Relaxed structures from a DFT study of atomic F adsorbed on fluorinated wurtzite ZnO(10-10), with 11.9 F per nm²

They can include metastable forms and reference structures, such as a clean host or a free molecule. Learned potentials proposed many of the starting structures, and made any amorphous part.

A slab (F33O48Zn64, net moment 1 μB), relaxed in r2SCAN+rVV10 with the first 72 atoms held:
145
Lattice="12.9027 0 0 0 10.3924 0 0 0 30" pbc="T T F"
F 0.228 5.084 5
F 6.679 5.086 5.002
F 0.231 10.291 5
F 6.679 10.28 5.001
F 3.348 4.795 5.56
F 9.8 4.792 5.567
F 3.35 9.99 5.565
F 9.803 9.985 5.575
Zn 5.143 0.086 6.165
Zn 11.598 0.092 6.163
Zn 5.142 5.278 6.165
Zn 11.596 5.282 6.166
Zn 1.609 5.006 6.352
Zn 8.059 5.004 6.354
Zn 1.609 10.204 6.354
Zn 8.057 10.197 6.355
O 4.894 1.881 6.752
O 11.345 1.885 6.753
O 4.891 7.072 6.755
O 11.343 7.074 6.755
F 1.657 1.815 6.924
F 8.106 1.809 6.923
F 1.655 7.01 6.924
F 8.105 7.008 6.924
Zn 6.365 2.623 7.646
Zn 12.816 2.628 7.646
O 0.067 4.546 7.565
O 6.515 4.541 7.564
Zn 6.362 7.818 7.645
Zn 12.815 7.821 7.645
O 0.065 9.74 7.562
O 6.511 9.736 7.564
Zn 3.394 2.386 7.68
Zn 9.843 2.387 7.68
Zn 3.392 7.582 7.68
Zn 9.842 7.583 7.68
F 2.96 4.326 7.984
F 9.396 4.321 7.989
F 2.952 9.521 7.987
F 9.393 9.515 7.994
Zn 0.012 5.168 9.414
Zn 6.463 5.165 9.413
Zn 0.011 10.362 9.412
Zn 6.462 10.361 9.413
O 0.015 1.943 9.505
O 6.466 1.941 9.506
O 0.015 7.141 9.506
O 6.466 7.138 9.506
O 3.229 1.921 9.574
O 9.68 1.92 9.573
O 3.228 7.118 9.574
O 9.68 7.115 9.574
Zn 3.212 5.186 9.766
Zn 9.664 5.185 9.766
Zn 3.213 10.382 9.767
Zn 9.664 10.382 9.767
Zn 1.595 2.583 10.441
Zn 4.875 2.57 10.447
Zn 8.046 2.583 10.441
Zn 11.327 2.569 10.447
Zn 1.595 7.781 10.441
Zn 4.876 7.765 10.447
Zn 8.047 7.78 10.441
Zn 11.326 7.766 10.447
O 1.552 4.545 10.519
O 4.884 4.542 10.481
O 8.002 4.544 10.52
O 11.336 4.541 10.481
O 1.551 9.742 10.519
O 4.884 9.737 10.481
O 8.002 9.741 10.52
O 11.336 9.738 10.481
O 4.916 1.946 12.305
O 1.585 1.978 12.294
O 11.342 1.953 12.343
Zn 4.878 5.189 12.339
O 1.585 7.128 12.293
O 7.988 7.142 12.3
O 11.343 7.107 12.33
O 4.89 7.161 12.334
Zn 4.886 10.37 12.35
Zn 11.33 10.389 12.344
Zn 1.532 0.03 12.381
Zn 8.031 0.047 12.379
O 8.096 2.009 12.351
Zn 11.342 5.121 12.351
Zn 1.563 5.162 12.375
Zn 8.005 5.171 12.373
Zn 9.667 7.792 12.994
Zn 3.236 2.57 13.07
Zn 3.219 7.819 13.062
O 3.228 4.523 13.208
O 9.661 4.562 13.232
O 9.678 9.719 13.203
O 3.203 9.759 13.213
Zn 9.75 2.566 13.331
O 0.007 4.5 13.338
O 6.431 4.546 13.325
O 12.878 9.708 13.305
O 6.464 9.757 13.326
Zn 6.482 2.569 13.373
Zn 0.034 7.76 13.357
Zn 6.467 7.784 13.409
Zn 0 2.507 13.503
F 3.159 6.969 14.848
F 9.349 7.111 14.835
F 3.551 1.828 14.88
F 11.166 2.966 14.945
F 9.095 1.474 14.979
O 0.717 1.553 15.031
Zn 9.809 5.155 15.047
Zn 3.34 4.995 15.088
Zn 12.786 5.246 15.112
Zn 9.787 10.008 15.144
Zn 3.274 10.249 15.106
Zn 6.294 0.044 15.174
O 6.407 1.961 15.217
Zn 6.29 5.22 15.167
O 0.2 7.141 15.165
O 6.432 7.131 15.247
Zn 12.788 10.284 15.231
F 1.598 4.417 15.849
F 8.085 4.473 15.806
O 11.336 9.363 15.942
F 8.008 9.569 15.916
F 1.682 9.518 15.99
O 4.805 9.636 15.986
O 4.822 4.473 16.054
O 11.236 5.34 16.278
Zn 7.884 2.469 16.442
Zn 1.5 2.423 16.498
Zn 4.95 2.625 16.543
Zn 1.55 7.563 16.521
Zn 7.896 7.608 16.528
Zn 11.443 7.462 16.599
Zn 4.987 7.842 16.592
Zn 11.193 3.493 16.907
F 3.175 2.262 17.349
F 3.26 7.31 17.322
F 9.591 7.475 17.348
F 9.541 2.7 17.395
F 12.837 2.859 17.581
F 6.463 2.437 17.764
F 0.09 7.507 17.789
F 6.462 7.639 17.827

A slab (F33O48Zn64, net moment 1 μB), relaxed in r2SCAN+rVV10 with the first 72 atoms held:
145
Lattice="12.9027 0 0 0 10.3924 0 0 0 30" pbc="T T F"
F 0.228 5.084 5
F 6.679 5.086 5.002
F 0.231 10.291 5
F 6.679 10.28 5.001
F 3.348 4.795 5.56
F 9.8 4.792 5.567
F 3.35 9.99 5.565
F 9.803 9.985 5.575
Zn 5.143 0.086 6.165
Zn 11.598 0.092 6.163
Zn 5.142 5.278 6.165
Zn 11.596 5.282 6.166
Zn 1.609 5.006 6.352
Zn 8.059 5.004 6.354
Zn 1.609 10.204 6.354
Zn 8.057 10.197 6.355
O 4.894 1.881 6.752
O 11.345 1.885 6.753
O 4.891 7.072 6.755
O 11.343 7.074 6.755
F 1.657 1.815 6.924
F 8.106 1.809 6.923
F 1.655 7.01 6.924
F 8.105 7.008 6.924
Zn 6.365 2.623 7.646
Zn 12.816 2.628 7.646
O 0.067 4.546 7.565
O 6.515 4.541 7.564
Zn 6.362 7.818 7.645
Zn 12.815 7.821 7.645
O 0.065 9.74 7.562
O 6.511 9.736 7.564
Zn 3.394 2.386 7.68
Zn 9.843 2.387 7.68
Zn 3.392 7.582 7.68
Zn 9.842 7.583 7.68
F 2.96 4.326 7.984
F 9.396 4.321 7.989
F 2.952 9.521 7.987
F 9.393 9.515 7.994
Zn 0.012 5.168 9.414
Zn 6.463 5.165 9.413
Zn 0.011 10.362 9.412
Zn 6.462 10.361 9.413
O 0.015 1.943 9.505
O 6.466 1.941 9.506
O 0.015 7.141 9.506
O 6.466 7.138 9.506
O 3.229 1.921 9.574
O 9.68 1.92 9.573
O 3.228 7.118 9.574
O 9.68 7.115 9.574
Zn 3.212 5.186 9.766
Zn 9.664 5.185 9.766
Zn 3.213 10.382 9.767
Zn 9.664 10.382 9.767
Zn 1.595 2.583 10.441
Zn 4.875 2.57 10.447
Zn 8.046 2.583 10.441
Zn 11.327 2.569 10.447
Zn 1.595 7.781 10.441
Zn 4.876 7.765 10.447
Zn 8.047 7.78 10.441
Zn 11.326 7.766 10.447
O 1.552 4.545 10.519
O 4.884 4.542 10.481
O 8.002 4.544 10.52
O 11.336 4.541 10.481
O 1.551 9.742 10.519
O 4.884 9.737 10.481
O 8.002 9.741 10.52
O 11.336 9.738 10.481
O 1.583 1.933 12.294
O 7.987 1.945 12.3
O 11.343 1.91 12.329
O 4.888 1.965 12.334
Zn 11.331 5.193 12.343
O 4.916 7.141 12.305
O 11.342 7.149 12.343
O 1.586 7.173 12.293
O 8.096 7.204 12.35
Zn 4.879 10.384 12.339
Zn 1.532 5.226 12.381
Zn 4.886 5.174 12.35
Zn 8.031 5.242 12.379
Zn 11.342 10.317 12.351
Zn 1.563 10.36 12.375
Zn 8.005 10.367 12.374
Zn 9.666 2.595 12.993
Zn 3.218 2.624 13.063
Zn 3.236 7.766 13.069
O 9.679 4.522 13.202
O 3.203 4.564 13.214
O 3.228 9.719 13.207
O 9.661 9.758 13.232
O 12.878 4.512 13.306
O 6.465 4.559 13.325
Zn 9.75 7.762 13.33
O 0.008 9.696 13.338
O 6.431 9.742 13.326
Zn 0.033 2.563 13.356
Zn 6.466 2.587 13.409
Zn 6.482 7.765 13.373
Zn 0.001 7.702 13.502
F 3.148 1.768 14.846
F 9.35 1.915 14.834
F 3.547 7.032 14.883
F 11.166 8.16 14.943
O 0.72 6.748 15.03
F 9.095 6.669 14.978
Zn 9.811 10.351 15.048
Zn 12.787 0.048 15.112
Zn 9.786 4.811 15.143
Zn 3.272 5.058 15.107
Zn 3.342 10.188 15.087
Zn 6.289 0.023 15.168
O 0.192 1.946 15.166
O 6.432 1.935 15.248
Zn 12.787 5.088 15.23
Zn 6.292 5.239 15.173
O 6.406 7.156 15.216
F 1.598 9.612 15.849
F 8.086 9.666 15.804
O 11.336 4.171 15.944
F 8.008 4.373 15.914
F 1.679 4.318 15.986
O 4.802 4.445 15.989
O 4.822 9.668 16.057
O 11.236 0.137 16.279
Zn 7.885 7.664 16.44
Zn 1.551 2.364 16.517
Zn 7.897 2.412 16.526
Zn 1.506 7.617 16.496
Zn 4.951 7.82 16.544
Zn 11.447 2.264 16.598
Zn 4.988 2.652 16.593
Zn 11.196 8.683 16.905
F 3.261 2.116 17.32
F 9.594 2.281 17.343
F 3.177 7.456 17.354
F 9.542 7.893 17.392
F 12.84 8.047 17.578
F 0.093 2.306 17.788
F 6.465 2.449 17.827
F 6.467 7.633 17.764
